Relaxed structures from a DFT study of interstitial H near the interface of SiO2 on Si(111)

They can include metastable forms and reference structures, such as a clean host or a free molecule. Learned potentials proposed many of the starting structures, and made any amorphous part.

A periodic cell (H7O85Si182, net moment 1 μB), relaxed in r2SCAN:
274
Lattice="11.5491 0 0 0 13.3358 0 -0.2515 0.7446 30.4363" pbc="T T T"
Si 7.6 0.198 0.641
Si 9.436 3.644 0.555
Si 11.383 0.2 0.675
Si 2.288 3.663 0.656
Si 0.026 6.898 0.722
Si 3.796 6.994 0.738
Si 9.555 10.223 0.67
Si 1.835 10.272 0.708
Si 5.608 10.348 0.684
Si 3.767 0.378 0.762
Si 5.665 3.597 0.815
Si 7.609 6.843 0.846
H 0.855 3.115 1.082
Si 7.609 2.451 1.411
Si 7.566 9.148 1.351
Si 1.832 12.518 1.42
Si 1.941 5.824 1.504
Si 9.609 5.808 1.483
Si 11.479 9.13 1.484
Si 3.756 9.196 1.523
Si 9.496 12.423 1.485
Si 5.664 12.529 1.5
Si 11.081 2.309 1.572
Si 5.657 5.813 1.585
Si 3.872 2.458 1.776
Si 7.618 2.468 3.8
Si 9.571 5.796 3.839
Si 11.463 9.131 3.836
Si 7.601 9.15 3.753
Si 1.83 12.489 3.8
Si 9.528 12.467 3.838
Si 11.419 2.469 3.891
Si 1.869 5.769 3.863
Si 5.677 5.82 3.917
Si 3.764 9.151 3.868
Si 5.676 12.495 3.858
Si 3.766 2.487 4.061
Si 9.508 1.346 4.644
Si 7.629 4.691 4.605
Si 11.477 4.695 4.645
Si 1.839 8.013 4.611
Si 9.521 8.035 4.592
Si 5.7 8.054 4.632
Si 3.746 11.38 4.631
Si 7.603 11.352 4.607
Si 11.462 11.36 4.605
Si 1.808 1.345 4.659
Si 5.72 1.359 4.683
Si 3.774 4.719 4.733
Si 1.82 1.346 7.02
Si 9.527 1.348 7.002
Si 5.714 1.351 7.028
Si 7.633 4.697 6.967
Si 11.477 4.692 6.997
Si 1.846 8.017 6.969
Si 5.703 8.043 6.99
Si 9.536 8.03 6.968
Si 7.617 11.349 6.972
Si 3.758 11.37 6.995
Si 11.463 11.359 6.967
Si 3.773 4.703 7.06
Si 7.62 0.219 7.794
Si 11.443 0.23 7.795
Si 3.766 0.251 7.795
Si 1.839 3.575 7.791
Si 5.719 3.585 7.773
Si 9.545 3.581 7.759
Si 3.775 6.933 7.783
Si 7.618 6.918 7.775
Si 11.468 6.921 7.76
Si 1.829 10.239 7.753
Si 9.544 10.249 7.767
Si 5.69 10.261 7.777
Si 1.849 3.58 10.14
Si 5.731 3.584 10.118
Si 9.552 3.588 10.109
Si -0.061 6.922 10.123
Si 3.781 6.921 10.13
Si 7.624 6.921 10.143
Si 1.83 10.232 10.11
Si 5.702 10.258 10.137
Si 9.554 10.253 10.137
Si 7.624 13.562 10.141
Si 3.775 0.252 10.163
Si 11.449 13.567 10.154
Si -0.09 2.468 10.897
Si 3.798 2.502 10.9
Si 7.646 2.452 10.897
Si 1.862 5.803 10.921
Si 5.692 5.795 10.921
Si 9.563 5.814 10.891
Si 3.764 9.144 10.89
Si 7.631 9.152 10.926
Si 1.836 12.446 10.896
Si -0.088 9.129 10.951
Si 5.701 12.469 10.952
Si 9.525 12.463 10.973
Si 7.666 2.449 13.245
Si -0.078 2.472 13.242
Si 3.819 2.529 13.248
Si 9.586 5.818 13.239
Si 3.765 9.143 13.231
Si 1.833 12.43 13.242
Si 1.881 5.804 13.285
Si 5.691 5.785 13.283
Si -0.095 9.12 13.331
Si 7.641 9.157 13.29
Si 5.707 12.471 13.319
Si 9.505 12.472 13.35
Si 1.888 1.357 13.859
Si 7.667 4.683 13.946
Si 5.718 1.39 14.033
Si -0.052 4.69 14.035
Si 5.697 8.033 13.963
Si 3.767 11.345 14.043
Si 9.575 1.374 14.129
Si 1.869 8.023 14.066
Si 9.514 7.999 14.136
Si -0.117 11.358 14.083
Si 3.772 4.715 14.197
Si 7.592 11.341 14.21
Si 1.933 1.336 16.144
Si 7.7 4.65 16.26
Si 5.696 8.035 16.281
Si 5.719 1.403 16.376
Si -0.015 4.705 16.385
Si 1.887 8.029 16.423
Si 3.743 11.334 16.391
Si 11.38 11.353 16.442
Si 9.61 1.399 16.523
Si 9.482 7.934 16.53
Si 3.777 4.724 16.646
Si 7.557 11.322 16.638
Si 3.804 13.575 17.049
Si 1.77 10.267 17.118
Si 0.071 13.613 17.085
Si 1.817 3.444 17.167
Si 5.807 3.632 17.17
Si 7.456 6.783 17.167
Si -0.036 6.921 17.183
Si 7.612 13.64 17.187
Si 9.621 3.67 17.254
Si 3.857 7.042 17.326
Si 5.561 10.148 17.296
Si 9.502 10.145 17.324
H 3.76 13.61 18.529
O 1.522 2.993 18.747
O 6.928 6.465 18.725
O 0.539 13.784 18.67
O 7.428 0.544 18.813
O 6.155 3.866 18.779
O 1.647 10.309 18.752
O 9.737 3.903 18.895
O 4.138 7.434 18.932
O 5.242 9.846 18.911
O 9.584 9.901 18.971
Si 0.162 6.825 19.513
Si 1.196 1.631 19.566
Si 6.572 5.168 19.66
H 1.199 5.839 19.897
Si 4.535 8.722 19.874
O 8.01 11.658 20.03
O 10.243 6.284 20.05
O 0.595 8.286 20.135
Si 9.527 4.825 20.224
Si 1.611 9.56 20.175
Si 8.041 13.262 20.157
O 2.541 1.091 20.279
Si 8.919 10.367 20.371
O 9.541 13.798 20.371
O 7.933 4.896 20.488
O 3.138 9.183 20.547
O 0.132 1.915 20.743
O 5.312 5.383 20.668
O 7.988 9.245 21.061
O 5.531 8.492 21.155
O 1.117 10.646 21.257
O 10.05 10.737 21.444
O 7.195 13.706 21.423
Si 10.642 0.904 21.461
O 4.783 1.382 21.538
O 10.162 4.174 21.541
Si 3.185 1.462 21.704
Si -0.121 11.299 22.042
O -0.144 12.912 21.965
O 2.742 2.961 22.146
Si 6.709 9.181 22.054
Si 5.192 5.531 22.274
Si 6.046 0.873 22.393
O 1.377 6.797 22.592
O 6.305 10.661 22.582
O 10.022 1.796 22.673
O 6.637 6.126 22.671
O 3.936 6.457 22.748
Si 10.454 3.358 22.889
O 2.671 13.773 22.858
H 0.583 7.187 22.963
O 5.127 4.123 23.068
O 6.659 2.04 23.309
O 0.449 3.426 23.267
O 5.58 13.02 23.358
Si 2.016 3.39 23.537
O 7.089 8.439 23.467
Si 2.556 6.344 23.611
O -0.013 10.851 23.579
Si 6.045 11.579 23.885
Si 7.018 6.918 24.011
Si 6.026 3.278 24.106
O 9.723 4.049 24.14
O 2.476 4.811 24.089
Si 2.288 0.707 24.416
O 8.421 6.357 24.629
O 2.377 2.296 24.673
O 0.76 13.614 24.672
O 7.239 4.079 24.78
O 4.828 11.043 24.798
O 7.35 11.735 24.847
O 2.303 10.873 24.94
H 9.87 13.08 24.874
O 2.379 7.165 25.007
Si 0.718 10.592 24.983
Si 8.65 4.792 25.059
O 5.788 6.63 25.052
O 5.075 2.796 25.319
O 0.574 9.033 25.324
O 3.31 13.239 25.375
Si 3.552 11.651 25.583
Si 11.119 13.078 25.63
Si 1.477 7.942 26.099
O 0.036 11.575 26.073
Si 7.556 11.969 26.438
O 9.078 4.68 26.616
Si 5.729 6.25 26.631
O 7.544 13.538 26.821
O 10.946 0.678 26.926
Si 5.103 3.215 26.879
O 8.956 11.287 26.89
O 5.789 4.679 26.996
O 0.354 7.12 26.959
O 7.047 6.987 27.163
O 2.484 8.59 27.192
O 3.767 11.42 27.173
O 4.365 6.777 27.288
O 6.377 11.261 27.256
O 3.629 3.267 27.51
O 5.915 2.103 27.712
O 8.478 2.421 27.779
O 10.917 3.188 27.835
O 10.637 9.363 27.805
Si 7.312 1.341 27.943
Si 9.394 3.731 27.889
O 1.536 1.799 27.971
Si 3.777 8.08 28.021
O 4.924 9.211 28.011
Si 5.033 10.821 27.993
Si -0.064 1.685 28.052
O 9.476 7.038 28.102
Si 10.915 7.774 28.074
Si 9.309 10.258 28.085
O 8.067 9.22 28.225
Si 7.973 7.609 28.292
Si 2.715 2.644 28.668
O 9.161 4.441 29.333
O 7.331 0.729 29.436
O 11.025 1.074 29.476
O 2.097 3.899 29.531
O 0.031 7.59 29.529
O 3.394 7.704 29.534
O 9.449 11.09 29.46
O 5.075 11.345 29.511
O 3.528 1.596 29.606
O 7.274 7.213 29.677
H 1.601 10.969 29.651
H 5.233 4.341 29.771

A periodic cell (H7O85Si182, net moment 1 μB), relaxed in r2SCAN:
274
Lattice="11.5491 0 0 0 13.3358 0 -0.2515 0.7446 30.4363" pbc="T T T"
Si 9.541 3.608 0.549
Si 7.607 0.194 0.633
Si 11.39 0.296 0.66
Si 1.958 3.46 0.741
Si 0.014 6.874 0.736
Si 3.756 6.913 0.741
Si 1.834 10.153 0.714
Si 5.592 10.323 0.69
Si 9.58 10.251 0.673
Si 3.824 0.427 0.768
Si 5.678 3.596 0.812
Si 7.61 6.846 0.842
Si 1.85 12.485 1.143
Si 7.581 9.16 1.345
Si 7.644 2.45 1.385
Si 11.46 2.505 1.438
Si 1.89 5.715 1.495
Si 9.595 5.785 1.479
Si 3.76 9.121 1.54
Si 11.457 9.096 1.512
Si 5.677 12.513 1.5
Si 9.527 12.463 1.474
Si 5.661 5.805 1.582
Si 3.822 2.518 1.762
Si 7.645 2.463 3.779
Si 11.472 2.486 3.814
Si 9.582 5.791 3.837
Si 7.613 9.148 3.751
Si 1.852 12.48 3.76
Si 9.543 12.472 3.826
Si 1.87 5.766 3.857
Si 5.683 5.81 3.914
Si 3.776 9.137 3.878
Si 11.467 9.124 3.854
Si 5.692 12.491 3.853
Si 3.792 2.482 4.047
Si 1.825 1.34 4.634
Si 9.554 1.361 4.606
Si 7.638 4.685 4.601
Si 1.846 8.005 4.62
Si 5.713 8.046 4.639
Si 9.524 8.027 4.602
Si 3.754 11.377 4.616
Si 7.618 11.353 4.602
Si 11.481 11.366 4.586
Si 5.743 1.358 4.672
Si 3.775 4.712 4.735
Si 11.485 4.685 4.651
Si 1.834 1.344 7.002
Si 5.73 1.353 7.017
Si 9.553 1.36 6.971
Si 7.64 4.696 6.963
Si 11.485 4.692 6.999
Si 1.854 8.017 6.973
Si 5.714 8.042 6.995
Si 9.541 8.028 6.974
Si 3.768 11.371 6.984
Si 7.63 11.352 6.966
Si 11.477 11.365 6.954
Si 3.781 4.705 7.06
Si 1.838 10.243 7.75
Si 7.643 0.231 7.775
Si 11.457 0.235 7.784
Si 3.779 0.254 7.785
Si 1.847 3.573 7.788
Si 5.725 3.585 7.772
Si 9.552 3.582 7.759
Si 3.781 6.934 7.787
Si 7.624 6.915 7.781
Si 11.475 6.922 7.765
Si 5.7 10.264 7.772
Si 9.555 10.252 7.763
Si 1.853 3.58 10.138
Si 5.735 3.586 10.117
Si 9.555 3.589 10.109
Si -0.059 6.924 10.125
Si 3.785 6.924 10.133
Si 7.627 6.922 10.148
Si 1.834 10.236 10.107
Si 5.706 10.262 10.132
Si 9.56 10.257 10.133
Si 7.636 13.568 10.128
Si 11.455 13.571 10.146
Si 3.781 0.255 10.155
Si -0.087 2.471 10.897
Si 3.802 2.503 10.899
Si 7.65 2.454 10.898
Si 1.865 5.805 10.921
Si 5.695 5.797 10.924
Si 9.566 5.816 10.895
Si 3.768 9.149 10.888
Si 7.635 9.155 10.924
Si 1.84 12.451 10.891
Si 5.71 12.474 10.942
Si -0.084 9.132 10.951
Si 9.53 12.466 10.97
Si -0.078 2.475 13.242
Si 3.819 2.531 13.247
Si 7.667 2.452 13.246
Si 9.586 5.821 13.242
Si 3.765 9.147 13.229
Si 1.834 12.435 13.239
Si 1.881 5.805 13.285
Si 5.691 5.787 13.285
Si -0.095 9.124 13.33
Si 7.642 9.161 13.289
Si 5.71 12.477 13.311
Si 9.507 12.476 13.346
Si 1.888 1.361 13.859
Si 7.667 4.686 13.948
Si 5.719 1.393 14.033
Si -0.052 4.693 14.038
Si 5.697 8.037 13.962
Si 3.769 11.35 14.038
Si 9.575 1.377 14.131
Si 1.869 8.026 14.064
Si 9.514 8.004 14.138
Si -0.116 11.363 14.081
Si 3.771 4.718 14.198
Si 7.593 11.346 14.207
Si 1.93 1.339 16.143
Si 7.697 4.653 16.262
Si 5.694 8.038 16.279
Si 5.716 1.407 16.377
Si -0.018 4.708 16.387
Si 1.884 8.032 16.421
Si 3.74 11.339 16.386
Si 11.377 11.357 16.44
Si 9.606 1.402 16.526
Si 9.479 7.939 16.533
Si 3.774 4.727 16.647
Si 7.552 11.327 16.635
Si 3.8 13.578 17.048
Si 1.767 10.27 17.112
Si 0.068 13.616 17.085
Si 1.814 3.447 17.169
Si 5.804 3.635 17.171
Si 7.451 6.786 17.168
Si -0.038 6.924 17.184
Si 7.608 13.643 17.192
Si 9.617 3.674 17.255
Si 3.853 7.046 17.324
Si 5.556 10.152 17.294
Si 9.496 10.152 17.323
H 3.755 13.611 18.528
O 1.519 2.994 18.747
O 6.92 6.468 18.724
O 1.647 10.309 18.746
O 0.539 13.785 18.669
O 7.42 0.547 18.817
O 6.153 3.868 18.778
O 9.731 3.907 18.896
O 4.133 7.439 18.929
O 5.237 9.85 18.908
O 9.57 9.919 18.971
Si 0.159 6.827 19.516
Si 1.193 1.631 19.567
Si 6.565 5.172 19.662
H 1.196 5.842 19.9
Si 4.531 8.725 19.873
O 7.991 11.666 20.047
O 10.24 6.286 20.05
O 0.591 8.289 20.132
Si 9.521 4.828 20.227
Si 1.607 9.564 20.171
Si 8.031 13.272 20.166
O 2.539 1.092 20.28
Si 8.908 10.376 20.374
O 9.538 13.797 20.367
O 7.928 4.903 20.487
O 3.133 9.187 20.545
O 0.127 1.916 20.741
O 5.303 5.385 20.665
O 7.982 9.247 21.059
O 5.526 8.494 21.152
O 1.11 10.654 21.246
O 10.043 10.742 21.442
O 7.196 13.737 21.432
Si 10.636 0.904 21.459
O 4.776 1.387 21.545
O 10.155 4.175 21.541
Si 3.178 1.462 21.708
Si -0.126 11.3 22.039
O -0.149 12.913 21.965
Si 6.704 9.18 22.054
O 2.726 2.957 22.151
Si 5.179 5.529 22.273
Si 6.035 0.876 22.405
O 1.362 6.794 22.606
O 6.302 10.659 22.587
O 10.012 1.795 22.669
O 6.623 6.127 22.668
O 3.922 6.452 22.748
Si 10.44 3.357 22.891
O 2.664 13.767 22.857
H 0.574 7.189 22.984
O 5.116 4.119 23.062
O 6.629 2.032 23.348
O 0.433 3.428 23.273
O 5.57 13.008 23.351
Si 2 3.384 23.544
O 7.085 8.437 23.464
Si 2.546 6.338 23.619
O -0.013 10.84 23.571
Si 6.037 11.574 23.891
Si 7.008 6.916 24.009
Si 5.999 3.285 24.124
O 9.699 4.041 24.138
O 2.468 4.804 24.093
Si 2.277 0.696 24.417
O 8.412 6.356 24.622
O 2.356 2.286 24.676
O 0.753 13.592 24.667
O 7.217 4.085 24.787
O 4.82 11.036 24.802
O 2.296 10.864 24.942
O 7.338 11.735 24.858
H 9.862 13.079 24.884
O 5.779 6.63 25.05
O 2.376 7.155 25.017
Si 0.712 10.579 24.978
Si 8.633 4.792 25.059
O 5.034 2.835 25.338
O 0.569 9.017 25.314
O 3.304 13.232 25.372
Si 3.543 11.644 25.585
Si 11.114 13.062 25.635
Si 1.47 7.936 26.104
O 0.02 11.553 26.067
Si 7.542 11.977 26.45
O 9.062 4.692 26.615
Si 5.721 6.265 26.634
O 7.524 13.549 26.821
Si 5.077 3.244 26.902
O 8.943 11.299 26.903
O 10.966 13.986 26.939
O 5.786 4.699 27.014
O 0.348 7.119 26.969
O 7.033 7.022 27.156
O 2.471 8.595 27.196
O 3.756 11.417 27.176
O 4.354 6.789 27.281
O 6.365 11.264 27.269
O 3.605 3.313 27.542
O 5.905 2.124 27.709
O 10.933 3.189 27.737
O 8.475 2.432 27.782
O 10.632 9.364 27.796
Si 7.301 1.359 27.94
Si 9.413 3.73 27.871
Si -0.062 1.694 28.04
O 1.546 1.768 28.011
Si 3.761 8.08 28.03
O 4.906 9.213 28.033
Si 5.018 10.822 28.003
O 9.465 7.045 28.097
Si 10.907 7.777 28.08
Si 9.313 10.268 28.091
Si 7.966 7.622 28.293
O 8.068 9.235 28.251
Si 2.701 2.662 28.701
O 9.23 4.432 29.325
O 7.318 0.733 29.429
O 10.931 1.172 29.464
O 0.011 7.601 29.541
O 3.374 7.683 29.536
O 9.48 11.098 29.464
O 5.056 11.345 29.521
O 3.604 1.667 29.619
O 2.008 3.854 29.578
O 7.268 7.213 29.675
H 1.601 10.711 29.669
H 5.252 4.363 29.767
H 1.784 13.211 30.017

A periodic cell (H7O85Si182, charge -1), relaxed in r2SCAN:
274
Lattice="11.5491 0 0 0 13.3358 0 -0.2515 0.7446 30.4363" pbc="T T T"
Si 1.855 12.391 0.472
Si 7.611 0.184 0.642
Si 11.413 0.282 0.56
Si 3.783 0.372 0.645
Si 9.566 3.568 0.554
Si 1.854 10.067 0.625
Si 9.593 10.244 0.694
Si 5.602 10.314 0.71
Si 1.971 3.466 0.751
Si 5.658 3.546 0.835
Si 0.014 6.87 0.759
Si 3.769 6.91 0.767
Si 7.611 6.817 0.855
Si 7.652 2.436 1.395
Si 11.496 2.46 1.449
Si 7.591 9.14 1.356
Si 1.897 5.714 1.514
Si 9.605 5.754 1.482
Si 11.476 9.095 1.529
Si 5.659 12.516 1.491
Si 9.559 12.467 1.465
Si 5.66 5.768 1.595
Si 3.768 9.119 1.566
Si 3.791 2.43 1.755
Si 1.859 12.482 3.584
Si 7.654 2.454 3.789
Si 11.508 2.462 3.829
Si 9.592 5.785 3.843
Si 7.621 9.144 3.763
Si 9.575 12.459 3.826
Si 1.876 5.766 3.873
Si 5.684 5.803 3.926
Si 3.779 9.164 3.903
Si 11.481 9.152 3.873
Si 5.675 12.476 3.853
Si 3.769 2.444 4.047
Si 1.83 1.259 4.65
Si 9.569 1.352 4.6
Si 7.645 4.681 4.604
Si 1.854 8.01 4.625
Si 5.711 8.046 4.642
Si 9.542 8.029 4.601
Si -0.001 11.403 4.588
Si 3.701 11.415 4.618
Si 7.625 11.361 4.589
Si 5.742 1.348 4.663
Si 3.777 4.684 4.726
Si 11.495 4.668 4.651
Si 11.476 11.361 6.947
Si 1.838 1.346 7.005
Si 5.731 1.346 7.011
Si 9.564 1.353 6.968
Si -0.057 4.689 7.002
Si 7.646 4.692 6.968
Si 1.86 8.021 6.978
Si 5.721 8.042 6.999
Si 9.548 8.028 6.975
Si 7.636 11.348 6.958
Si 3.78 11.367 6.978
Si 3.783 4.696 7.055
Si 1.843 10.249 7.75
Si 3.78 0.249 7.788
Si 7.648 0.228 7.769
Si 11.466 0.229 7.789
Si 1.852 3.568 7.798
Si 5.729 3.578 7.769
Si 9.559 3.576 7.758
Si 3.787 6.928 7.782
Si 7.631 6.913 7.783
Si 11.482 6.92 7.765
Si 5.706 10.265 7.776
Si 9.561 10.252 7.766
Si 1.857 3.585 10.144
Si 5.738 3.585 10.116
Si 9.56 3.588 10.109
Si -0.054 6.926 10.126
Si 3.789 6.923 10.13
Si 7.632 6.923 10.15
Si 1.839 10.237 10.105
Si 5.715 10.261 10.134
Si 9.56 10.256 10.135
Si 7.64 13.567 10.123
Si 11.457 13.572 10.148
Si 3.787 0.256 10.156
Si -0.082 2.471 10.901
Si 3.805 2.504 10.902
Si 7.653 2.454 10.896
Si 1.869 5.808 10.927
Si 5.699 5.797 10.924
Si 9.572 5.816 10.896
Si 3.773 9.15 10.886
Si 7.64 9.155 10.932
Si 1.845 12.452 10.893
Si 5.715 12.475 10.944
Si -0.08 9.135 10.95
Si 9.533 12.467 10.97
Si -0.075 2.48 13.245
Si 7.669 2.455 13.245
Si 9.59 5.824 13.243
Si 3.769 9.15 13.227
Si 1.837 12.44 13.239
Si 3.822 2.536 13.251
Si 1.884 5.812 13.29
Si 5.694 5.791 13.286
Si -0.091 9.129 13.33
Si 7.646 9.164 13.295
Si 5.715 12.481 13.312
Si 9.508 12.481 13.347
Si 1.891 1.365 13.865
Si 7.67 4.689 13.949
Si 5.722 1.398 14.037
Si -0.049 4.698 14.044
Si 5.699 8.041 13.965
Si 3.772 11.355 14.037
Si 9.577 1.382 14.133
Si 1.872 8.033 14.068
Si 9.519 8.007 14.139
Si -0.114 11.368 14.081
Si 3.774 4.723 14.203
Si 7.596 11.351 14.212
Si 1.93 1.347 16.151
Si 7.698 4.662 16.263
Si 5.695 8.048 16.282
Si 5.718 1.417 16.381
Si -0.017 4.715 16.395
Si 1.886 8.042 16.424
Si 3.742 11.347 16.384
Si 11.377 11.367 16.439
Si 9.606 1.413 16.529
Si 9.484 7.948 16.533
Si 7.556 11.337 16.641
Si 3.775 4.737 16.655
Si 1.768 10.281 17.113
Si 0.066 13.625 17.09
Si 3.802 13.586 17.052
Si 1.815 3.454 17.179
Si 5.805 3.647 17.177
Si 7.456 6.799 17.164
Si -0.035 6.933 17.191
Si 7.609 13.654 17.198
Si 9.617 3.684 17.263
Si 3.854 7.058 17.33
Si 5.558 10.164 17.294
Si 9.5 10.16 17.327
H 3.76 13.614 18.532
O 0.526 0.459 18.678
O 6.929 6.485 18.723
O 1.642 10.323 18.747
O 7.422 0.563 18.824
O 1.517 3 18.759
O 6.157 3.884 18.785
O 9.726 3.919 18.906
O 4.131 7.46 18.935
O 5.234 9.87 18.911
O 9.581 9.92 18.976
Si 0.16 6.841 19.523
Si 1.187 1.637 19.576
Si 6.565 5.193 19.661
H 1.198 5.857 19.91
Si 4.526 8.748 19.875
O 8.011 11.68 20.035
O 10.242 6.298 20.06
O 0.59 8.304 20.14
Si 9.518 4.842 20.235
Si 1.602 9.582 20.173
Si 8.034 13.284 20.17
O 2.533 1.089 20.283
Si 8.914 10.385 20.375
O 9.532 13.826 20.387
O 7.923 4.924 20.497
O 3.129 9.208 20.548
O 5.297 5.422 20.653
O 0.13 1.924 20.758
O 7.974 9.267 21.058
O 5.518 8.525 21.159
O 1.106 10.675 21.245
O 7.188 13.72 21.44
Si 10.633 0.922 21.48
O 4.774 1.377 21.538
O 10.042 10.745 21.453
O 10.146 4.188 21.553
Si 3.177 1.456 21.709
O -0.164 12.922 21.981
Si 6.698 9.213 22.057
Si -0.128 11.309 22.051
O 2.728 2.951 22.154
Si 5.168 5.564 22.261
Si 6.035 0.883 22.408
O 1.339 6.782 22.626
O 6.305 10.696 22.584
O 10.017 1.816 22.691
O 6.604 6.174 22.658
O 3.904 6.473 22.743
Si 10.443 3.381 22.908
O 2.673 13.76 22.859
O 5.114 4.143 23.027
H 0.556 7.177 23.016
O 6.63 2.061 23.319
O 0.44 3.451 23.272
O 5.578 13.036 23.382
Si 2.006 3.385 23.547
O 7.074 8.475 23.469
Si 2.537 6.34 23.629
O -0.006 10.836 23.577
Si 6.043 11.594 23.905
Si 6.997 6.951 24.005
Si 5.998 3.316 24.093
O 2.487 4.801 24.094
O 9.716 4.077 24.157
Si 2.28 0.691 24.418
O 8.409 6.394 24.597
O 2.352 2.281 24.675
O 7.219 4.125 24.731
O 0.757 13.579 24.651
O 4.822 11.044 24.801
O 7.344 11.741 24.87
H 9.867 13.082 24.895
O 5.775 6.658 25.049
O 2.366 7.15 25.029
Si 0.716 10.58 24.99
O 2.3 10.865 24.951
Si 8.624 4.832 25.05
O 5.036 2.872 25.308
O 0.574 9.019 25.326
O 3.304 13.233 25.38
Si 3.547 11.645 25.598
Si 11.124 13.07 25.64
Si 1.466 7.933 26.124
O 0.023 11.559 26.072
Si 7.545 11.983 26.467
O 8.998 4.751 26.615
Si 5.731 6.286 26.636
O 7.524 13.554 26.83
O 11.001 0.675 26.927
Si 5.081 3.275 26.878
O 8.946 11.303 26.919
O 5.824 4.716 26.99
O 0.339 7.12 26.981
O 7.034 7.061 27.15
O 2.473 8.583 27.213
O 3.762 11.415 27.184
O 4.357 6.784 27.29
O 6.364 11.264 27.273
O 3.602 3.393 27.492
O 10.904 3.252 27.596
O 5.888 2.132 27.67
O 8.446 2.467 27.738
Si 9.389 3.763 27.844
O 10.631 9.365 27.802
Si 7.289 1.382 27.935
Si -0.08 1.781 27.995
O 1.525 1.886 27.994
Si 3.766 8.072 28.049
O 4.91 9.207 28.023
Si 5.023 10.816 28.016
O 9.46 7.052 28.111
Si 10.904 7.779 28.101
Si 9.319 10.274 28.112
Si 7.962 7.633 28.309
O 8.07 9.246 28.278
Si 2.713 2.746 28.673
O 9.254 4.414 29.324
O 7.311 0.773 29.427
O 10.806 1.36 29.405
H 1.631 13.092 29.39
O 3.667 1.76 29.54
O 9.494 11.103 29.48
O 5.065 11.326 29.533
O 2.035 3.929 29.573
O 0.008 7.6 29.557
O 3.396 7.679 29.555
H 1.631 10.341 29.639
O 7.256 7.205 29.679
H 5.257 4.34 29.788
